Relaxed point defects in PdMn3 (Pm-3n)

Each is one defect in a periodic cell, named by the atoms that it adds and removes. Nearby atoms may have rearranged, and its site needn't be the most stable one. Unless it was free, the lattice is the bulk crystal's, which may come from another functional.

One Mn vacancy (Mn47Pd16, net moment 4.4 μB), relaxed in r2SCAN:
63
Lattice="9.8088 0.0228 0.0228 0.0228 9.8088 -0.0228 0.0228 -0.0228 9.8088" pbc="T T T"
Pd 4.89 0.012 0.019
Mn 2.481 3.691 0.024
Mn 7.388 3.693 0.032
Pd 4.915 4.912 0.002
Mn 2.467 8.595 0.018
Mn 7.418 8.604 0.017
Mn 0.022 2.5 1.205
Mn 4.937 2.471 1.237
Mn 0.054 7.341 1.197
Mn 4.942 7.407 1.23
Mn 6.136 0.028 2.447
Mn 1.231 4.916 2.424
Mn 6.153 4.945 2.427
Pd 2.475 7.299 2.43
Mn 3.48 9.789 2.445
Pd 2.433 2.458 2.453
Pd 7.382 2.456 2.463
Mn 3.691 4.864 2.474
Mn 8.596 4.898 2.49
Pd 7.406 7.388 2.451
Mn 8.838 9.816 2.472
Mn 0.019 2.411 3.666
Mn 4.878 2.435 3.68
Mn 4.9 7.336 3.675
Mn 9.833 7.343 3.681
Pd 4.889 0.001 4.895
Mn 2.432 1.232 4.92
Mn 7.353 1.222 4.877
Mn 2.489 3.679 4.925
Mn 7.401 3.677 4.938
Pd 4.923 4.905 4.902
Pd 9.826 4.914 4.917
Mn 2.444 6.127 4.873
Mn 7.355 6.135 4.879
Mn 2.485 8.579 4.918
Mn 7.418 8.586 4.925
Pd 0.012 -0.001 4.962
Mn 0.034 2.461 6.121
Mn 4.957 2.475 6.135
Mn 0.065 7.366 6.111
Mn 4.963 7.382 6.126
Mn 1.256 0.005 7.345
Mn 6.142 0.025 7.339
Mn 1.255 4.918 7.321
Mn 6.159 4.929 7.332
Pd 2.491 7.344 7.347
Pd 2.474 2.451 7.355
Pd 7.38 2.45 7.372
Mn 3.709 4.873 7.377
Mn 8.609 4.884 7.388
Pd 7.395 7.359 7.356
Mn 3.722 9.771 7.362
Mn 8.627 9.787 7.397
Mn 4.907 2.42 8.59
Mn 9.814 2.428 8.592
Mn 4.917 7.323 8.583
Mn 9.829 7.336 8.582
Pd 0.054 -0.023 9.803
Mn 2.464 1.224 9.761
Mn 7.358 1.215 9.813
Pd 0.036 4.883 9.787
Mn 2.475 6.117 9.777
Mn 7.36 6.126 9.786

One Pd vacancy (Mn48Pd15), relaxed in r2SCAN:
63
Lattice="9.8088 0.0228 0.0228 0.0228 9.8088 -0.0228 0.0228 -0.0228 9.8088" pbc="T T T"
Pd 4.904 0.011 0.011
Mn 2.482 3.666 0.023
Mn 7.399 3.707 0.037
Pd 0.011 4.904 -0.011
Pd 4.916 4.916 0
Mn 2.528 8.569 0.001
Mn 7.473 8.641 0.022
Mn 0.024 2.505 1.239
Mn 4.923 2.489 1.231
Mn 0.045 7.45 1.168
Mn 4.949 7.39 1.219
Mn 1.19 0.022 2.359
Mn 6.124 0.037 2.432
Pd 2.451 2.441 2.447
Mn 1.242 4.927 2.418
Mn 6.148 4.941 2.43
Pd 2.463 7.362 2.428
Pd 7.385 7.38 2.441
Pd 7.371 2.461 2.461
Mn 3.692 4.879 2.478
Mn 8.6 4.908 2.489
Mn 3.688 9.786 2.46
Mn 8.592 9.808 2.505
Mn 4.891 2.43 3.683
Mn 9.795 2.432 3.707
Mn 4.902 7.331 3.67
Mn 9.809 7.349 3.666
Pd 0.011 -0.011 4.904
Pd 4.916 0 4.916
Mn 2.441 1.219 4.882
Mn 7.343 1.231 4.908
Mn 2.5 3.67 4.929
Mn 7.401 3.683 4.941
Pd 0.023 4.893 4.893
Pd 4.927 4.904 4.904
Mn 2.453 6.126 4.868
Mn 7.354 6.139 4.879
Mn 2.511 8.577 4.9
Mn 7.413 8.589 4.927
Mn 0.046 2.46 6.143
Mn 4.952 2.478 6.139
Mn 0.06 7.377 6.102
Mn 4.964 7.379 6.126
Mn 1.262 0.001 7.304
Mn 6.166 0.023 7.349
Mn 1.254 4.9 7.32
Mn 6.162 4.929 7.331
Pd 2.483 7.348 7.348
Pd 2.469 2.428 7.368
Pd 7.391 2.447 7.38
Mn 3.706 4.868 7.379
Mn 8.612 4.882 7.39
Pd 7.403 7.368 7.362
Mn 3.73 9.772 7.377
Mn 8.664 9.787 7.45
Mn 4.905 2.418 8.589
Mn 9.809 2.359 8.641
Mn 4.931 7.32 8.577
Mn 9.831 7.304 8.569
Mn 2.382 1.168 9.787
Mn 7.326 1.239 9.808
Mn 2.455 6.102 9.772
Mn 7.372 6.143 9.786
